Relaxed point defects in FeC15Si16 (Cm)

Each is one defect in a periodic cell, named by the atoms that it adds and removes. Nearby atoms may have rearranged, and its site needn't be the most stable one. Unless it was free, the lattice is the bulk crystal's, which may come from another functional.

Mn in place of one Fe atom (C30FeMnSi32, charge +3, atomic moments summing to 4.1 μB), loosely relaxed in r2SCAN:
64
Lattice="5.3887 -6.2179 5.0439 5.3887 6.2179 5.0439 -5.3902 -6.2179 5.0454" pbc="T T T"
Mn 0.021 0.005 0.611
C 1.826 0 2.44
C -0.919 -1.588 2.451
Si 2.039 -0.001 4.348
Si -0.87 -4.683 4.355
Si 4.372 -4.487 4.362
Si 1.778 -3.096 4.356
Si -1.019 -1.737 4.367
Si 4.523 -1.541 4.353
Si 4.523 1.541 4.353
Si 4.373 4.49 4.366
C 2.635 -4.655 4.999
C -2.659 -4.632 4.994
C 0.006 -3.15 5.002
C 2.738 -1.589 4.996
C 2.738 1.589 4.995
Fe 0.01 0.001 5.349
Si -2.681 -7.798 6.889
Si 2.665 -7.762 6.892
Si -0.002 -6.218 6.892
Si 2.665 -4.674 6.891
Si -2.681 -4.638 6.889
Si 0.015 -3.134 6.888
Si 5.404 -3.09 6.892
Si 2.717 -1.585 6.885
Si 5.388 0 6.887
Si 2.717 1.586 6.884
Si 5.404 3.09 6.893
C -0.896 -7.771 7.513
C 1.792 -6.218 7.517
C -0.896 -4.663 7.512
C 4.471 -4.631 7.493
C 1.795 -3.107 7.511
C 7.185 -3.11 7.513
C -0.924 -1.589 7.501
C 4.496 -1.552 7.512
C 1.846 0 7.49
C 7.182 0 7.515
C 4.496 1.553 7.512
C 7.185 3.109 7.513
Si 0.005 0 7.802
Si 5.373 -6.22 8.063
Si 1.782 -9.34 9.399
Si 1.782 -6.218 9.409
Si 4.37 -4.479 9.408
Si 1.781 -3.097 9.399
Si 7.168 -3.121 9.4
Si 4.518 -1.533 9.399
Si 2.02 0 9.387
Si 7.161 0 9.407
C 0.013 -9.297 10.046
C 2.635 -7.79 10.048
C 0.003 -6.218 10.038
C 2.637 -4.646 10.047
C 0.012 -3.139 10.046
C 5.396 -3.067 10.046
C 2.73 -1.587 10.038
C 8.023 -1.563 10.044
C 5.389 0 10.04
Si 2.657 -7.765 11.934
Si 2.658 -4.671 11.934
Si 5.404 -3.083 11.932
C 4.465 -4.629 12.544
C 7.183 -3.111 12.555

Mn in place of one Fe atom (C30FeMnSi32, charge +1, atomic moments summing to 2.1 μB), loosely relaxed in r2SCAN:
64
Lattice="5.3887 -6.2179 5.0439 5.3887 6.2179 5.0439 -5.3902 -6.2179 5.0454" pbc="T T T"
Mn 0.007 0.001 0.562
C -0.932 -1.599 2.426
C 1.853 0 2.415
Si 0.002 0 2.981
Si -0.865 -4.672 4.357
Si 4.382 -4.514 4.418
Si 1.775 -3.083 4.359
Si -0.999 -1.697 4.367
Si 4.522 -1.541 4.356
Si 1.974 0 4.361
Si 4.523 1.541 4.356
Si 4.382 4.515 4.419
C -2.633 -4.617 4.991
C 2.61 -4.641 4.996
C 0.005 -3.142 5.002
C 2.751 -1.584 4.994
C 2.75 1.584 4.994
Fe -0.001 0.001 5.222
Si -2.675 -7.792 6.88
Si 2.666 -7.772 6.882
Si 0.001 -6.218 6.89
Si 2.666 -4.664 6.882
Si -2.674 -4.644 6.88
Si 0.007 -3.117 6.892
Si 5.399 -3.095 6.882
Si 2.714 -1.572 6.887
Si 5.391 0 6.886
Si 2.714 1.572 6.887
Si 5.399 3.096 6.883
C -0.888 -7.773 7.512
C 1.796 -6.218 7.516
C -0.888 -4.662 7.512
C 4.457 -4.619 7.469
C 1.791 -3.1 7.511
C 7.183 -3.117 7.511
C -0.932 -1.596 7.537
C 4.502 -1.55 7.511
C 1.852 0 7.524
C 7.184 0 7.515
C 4.502 1.551 7.511
C 7.183 3.116 7.511
Si 0.002 0 7.839
Si 1.784 -9.34 9.403
Si 1.786 -6.218 9.412
Si 4.39 -4.52 9.41
Si 1.783 -3.096 9.403
Si 7.164 -3.135 9.403
Si 4.523 -1.545 9.401
Si 7.161 0 9.41
Si 1.984 0 9.458
C 0.015 -9.282 10.043
C 2.63 -7.791 10.046
C 0.005 -6.218 10.036
C 2.63 -4.644 10.045
C 0.014 -3.153 10.043
C 5.395 -3.075 10.046
C 2.755 -1.601 10.036
C 7.999 -1.576 10.04
C 5.387 0 10.038
Si 2.67 -7.77 11.937
Si 2.669 -4.666 11.937
Si 5.397 -3.1 11.935
C 4.457 -4.622 12.579
C 7.18 -3.118 12.555

Mn in place of one Fe atom (C30FeMnSi32, atomic moments summing to 2.6 μB), loosely relaxed in r2SCAN:
64
Lattice="5.3887 -6.2179 5.0439 5.3887 6.2179 5.0439 -5.3902 -6.2179 5.0454" pbc="T T T"
Mn 0.004 0 0.732
C 1.902 0 2.345
C -0.942 -1.607 2.435
Si 0.03 0.001 2.962
Si 2.081 0 4.236
Si -0.879 -4.669 4.362
Si 1.775 -3.088 4.371
Si -0.984 -1.663 4.397
Si 4.533 -1.559 4.366
Si 4.534 1.559 4.366
Si 4.419 -4.589 4.46
Si 4.419 4.59 4.461
C -2.643 -4.623 4.976
C 2.611 -4.642 5.01
C 0.002 -3.136 5.016
C 2.753 -1.583 4.994
C 2.752 1.583 4.993
Fe 0.163 0.002 5.094
Si -2.661 -7.802 6.852
Si 2.661 -7.776 6.889
Si -0.001 -6.218 6.895
Si 2.661 -4.66 6.888
Si -2.66 -4.633 6.852
Si -0.004 -3.105 6.913
Si 5.39 -3.097 6.89
Si 2.7 -1.554 6.896
Si 5.387 0 6.891
Si 2.7 1.554 6.896
Si 5.39 3.098 6.89
C -0.885 -7.775 7.519
C 1.791 -6.218 7.529
C -0.884 -4.66 7.519
C 4.446 -4.611 7.477
C 1.786 -3.095 7.518
C 7.173 -3.128 7.521
C 4.497 -1.546 7.517
C 1.816 0 7.54
C 7.175 0 7.525
C 4.496 1.546 7.517
C 7.173 3.127 7.521
C -0.962 -1.618 7.619
Si 1.783 -9.341 9.412
Si 1.792 -6.218 9.427
Si 4.404 -4.553 9.439
Si 1.783 -3.094 9.412
Si 7.164 -3.13 9.415
Si 4.509 -1.548 9.406
Si 7.162 0 9.424
Si 1.871 0 9.462
C 0.004 -6.218 10.039
C 2.745 -1.595 10.02
C 5.379 0.001 10.043
C 0.015 -9.291 10.057
C 2.634 -7.792 10.062
C 2.634 -4.644 10.062
C 0.014 -3.144 10.057
C 5.391 -3.081 10.06
C 7.999 -1.575 10.054
Si 2.667 -7.78 11.961
Si 2.667 -4.656 11.961
Si 5.385 -3.113 11.956
Si 5.3 -6.219 12.347
C 7.175 -3.123 12.562
C 4.428 -4.601 12.661

Mn in place of one Fe atom (C30FeMnSi32, charge +2, atomic moments summing to 2.9 μB), loosely relaxed in r2SCAN:
64
Lattice="5.3887 -6.2179 5.0439 5.3887 6.2179 5.0439 -5.3902 -6.2179 5.0454" pbc="T T T"
C -0.972 -1.616 2.427
C 1.889 0.036 2.424
C 1.787 -3.071 2.493
Si 0.063 -0.113 3.04
Si -1.211 -1.776 4.286
Si 2.125 0.141 4.3
Si -0.893 -4.651 4.373
Si 4.377 -4.536 4.379
Si 1.779 -3.071 4.376
Si 4.501 -1.514 4.392
Si 4.559 1.611 4.375
Si 4.465 4.646 4.398
C -2.671 -4.61 4.994
C 2.621 -4.622 5.036
C 5.345 -3.071 5.043
C -0.007 -3.043 5.031
C 2.675 -1.514 5.036
C 2.799 1.667 5.018
Fe 0.397 -0.73 5.129
Mn 5.368 -6.097 5.775
Si -2.66 -7.775 6.891
Si 2.634 -7.751 6.866
Si -0.003 -6.186 6.909
Si 2.694 -4.667 6.938
Si -2.664 -4.598 6.871
Si 0.016 -3.079 6.938
Si 5.397 -3.115 6.944
Si 2.71 -1.538 6.941
Si 5.386 0.007 6.912
Si 2.713 1.592 6.915
Si 5.4 3.097 6.886
C -0.891 -7.743 7.545
C 1.786 -6.203 7.538
C -0.884 -4.626 7.526
C 1.819 -3.092 7.54
C 7.189 -3.095 7.535
C 4.501 -1.553 7.543
C -0.911 -1.522 7.532
C 1.816 0.036 7.543
C 7.175 0.023 7.536
C 4.503 1.566 7.532
C 4.519 -4.71 7.572
Si 1.716 -9.343 9.422
Si 1.761 -6.204 9.433
Si 1.836 -3.095 9.431
Si 7.192 -3.08 9.423
Si 4.514 -1.557 9.431
Si 1.888 0.005 9.438
Si 7.16 0.03 9.427
Si 4.51 -4.702 9.599
C 0.054 -3.091 10.05
C 8.034 -1.524 10.037
C 2.54 -7.798 10.07
C -0.012 -6.184 10.06
C 2.687 -4.678 10.08
C 5.413 -3.113 10.078
C 2.747 -1.57 10.055
C 5.38 0.022 10.057
Si 2.667 -7.748 11.964
Si 2.655 -4.642 11.967
Si 5.392 -3.065 11.965
Si 5.353 -6.102 12.126
C 4.439 -4.573 12.606
C 7.171 -3.095 12.574

Mn in place of one Fe atom (C75Fe4MnSi80, charge -1), relaxed in r2SCAN:
160
Lattice="-10.7796 0 5.0462 0 -12.4358 0 5.388 -6.2179 10.0886" pbc="T T T"
Mn 0.007 -12.433 0.277
Si -2.716 -10.875 1.837
Si 0.003 -9.32 1.837
Si -2.68 -7.781 1.848
Si -0.002 -6.218 1.846
Si -2.68 -4.655 1.848
Si 0.002 -3.114 1.837
Si -2.716 -1.56 1.837
C -3.589 -12.436 2.471
C -0.937 -10.831 2.461
C -3.6 -9.311 2.477
C -0.887 -7.769 2.477
C -3.533 -6.219 2.467
C -0.888 -4.666 2.476
C -3.6 -3.125 2.477
C -0.939 -1.606 2.464
Si -0.001 -12.436 2.938
Si -5.394 -6.219 2.943
Si -0.992 -14.12 4.386
Si -8.836 -12.435 4.396
Si -3.601 -12.436 4.368
Si 1.963 -12.435 4.379
Si -6.253 -10.887 4.37
Si -0.991 -10.752 4.385
Si -9.008 -9.361 4.376
Si -3.611 -9.301 4.372
Si 1.778 -9.349 4.366
Si -6.384 -7.902 4.397
Si -0.865 -7.762 4.368
Si -8.994 -6.218 4.379
Si -3.433 -6.218 4.394
Si 1.788 -6.218 4.376
Si -0.866 -4.674 4.369
Si -6.383 -4.534 4.396
Si -9.009 -3.073 4.376
Si -3.61 -3.135 4.372
Si 1.778 -3.086 4.366
Si -6.253 -1.549 4.37
C -2.764 -14.014 5.002
C -5.379 -12.435 4.997
C -2.764 -10.857 5.001
C -8.004 -10.839 5
C -5.374 -9.359 5.011
C 0.009 -9.29 5.004
C -8.156 -7.796 5.007
C -2.632 -7.806 5.006
C 2.621 -7.797 5.003
C 0.005 -6.218 4.997
C -8.156 -4.638 5.006
C -2.633 -4.629 5.005
C 2.621 -4.638 5.002
C -5.373 -3.076 5.011
C 0.008 -3.145 5.004
C -8.004 -1.596 5
Fe 0.005 -12.435 5.27
Fe -5.39 -6.217 5.278
Si 0.005 -15.55 6.89
Si -2.715 -13.995 6.891
Si 2.712 -14.002 6.889
Si -5.387 -12.435 6.893
Si -8.066 -10.871 6.882
Si -2.715 -10.877 6.891
Si 2.712 -10.871 6.889
Si -5.384 -9.328 6.898
Si 0.006 -9.321 6.89
Si -8.106 -7.775 6.897
Si -2.677 -7.781 6.898
Si 2.682 -7.777 6.898
Si 0.007 -6.218 6.897
Si -8.105 -4.66 6.897
Si -2.677 -4.655 6.898
Si 2.682 -4.659 6.897
Si -5.383 -3.107 6.898
Si -8.066 -1.565 6.882
C 1.786 -15.528 7.517
C -6.272 -13.989 7.52
C -0.94 -14.044 7.511
C -8.92 -12.436 7.498
C -3.59 -12.436 7.518
C 1.859 -12.436 7.499
C -6.273 -10.883 7.519
C -0.938 -10.829 7.508
C -8.991 -9.341 7.518
C -3.598 -9.315 7.522
C 1.786 -9.344 7.518
C -6.327 -7.821 7.522
C -0.883 -7.77 7.521
C -8.986 -6.218 7.521
C -3.531 -6.219 7.514
C 1.798 -6.218 7.52
C -0.884 -4.666 7.52
C -6.325 -4.616 7.519
C -8.991 -3.096 7.517
C -3.597 -3.122 7.523
Si -0.002 -12.437 7.979
Si -5.39 -6.219 7.997
Si 4.404 -16.989 9.446
Si -3.614 -15.568 9.42
Si 1.771 -15.518 9.414
Si -0.998 -14.118 9.434
Si -6.255 -13.982 9.412
Si 4.523 -13.981 9.413
Si -3.605 -12.436 9.419
Si 1.959 -12.436 9.425
Si -6.255 -10.89 9.413
Si 4.522 -10.891 9.413
Si -0.997 -10.754 9.434
Si 1.771 -9.353 9.414
Si -3.615 -9.303 9.42
Si 4.404 -7.881 9.448
Si -0.866 -7.764 9.415
Si -3.435 -6.218 9.448
Si 1.797 -6.218 9.422
Si -0.867 -4.673 9.415
Si -6.38 -4.538 9.45
Si -6.381 -7.898 9.451
C 2.605 -17.059 10.043
C -8.025 -14.025 10.044
C 2.749 -14.02 10.046
C -5.386 -12.436 10.04
C -2.767 -10.859 10.05
C 2.749 -10.851 10.046
C -8.025 -10.845 10.043
C -2.633 -7.811 10.047
C 2.605 -7.812 10.044
C 0.004 -6.218 10.041
C -2.633 -4.624 10.046
C -0.001 -15.573 10.051
C -5.381 -15.505 10.052
C -2.768 -14.012 10.05
C -5.382 -9.366 10.052
C 0 -9.298 10.051
Fe -0.002 -12.436 10.312
Fe -5.39 -6.217 10.353
Si -2.682 -17.097 11.942
Si -5.392 -15.548 11.944
Si 0.001 -15.548 11.938
Si -2.723 -13.997 11.943
Si -5.393 -12.436 11.939
Si -2.722 -10.874 11.943
Si -5.393 -9.323 11.944
Si 0.002 -9.323 11.938
Si -2.682 -7.775 11.942
Si 0.002 -6.218 11.939
C -6.329 -17.048 12.545
C -6.33 -7.825 12.548
C -3.526 -6.218 12.538
C -0.882 -17.099 12.564
C -3.602 -15.559 12.567
C -6.277 -13.986 12.565
C -0.942 -14.04 12.56
C -3.597 -12.436 12.565
C -6.277 -10.886 12.564
C -0.94 -10.832 12.558
C -3.602 -9.313 12.567
C -0.882 -7.772 12.564
Si -5.39 -6.219 13.096
C -5.388 -15.491 15.094
C -5.39 -12.436 15.085
C -5.389 -9.38 15.094
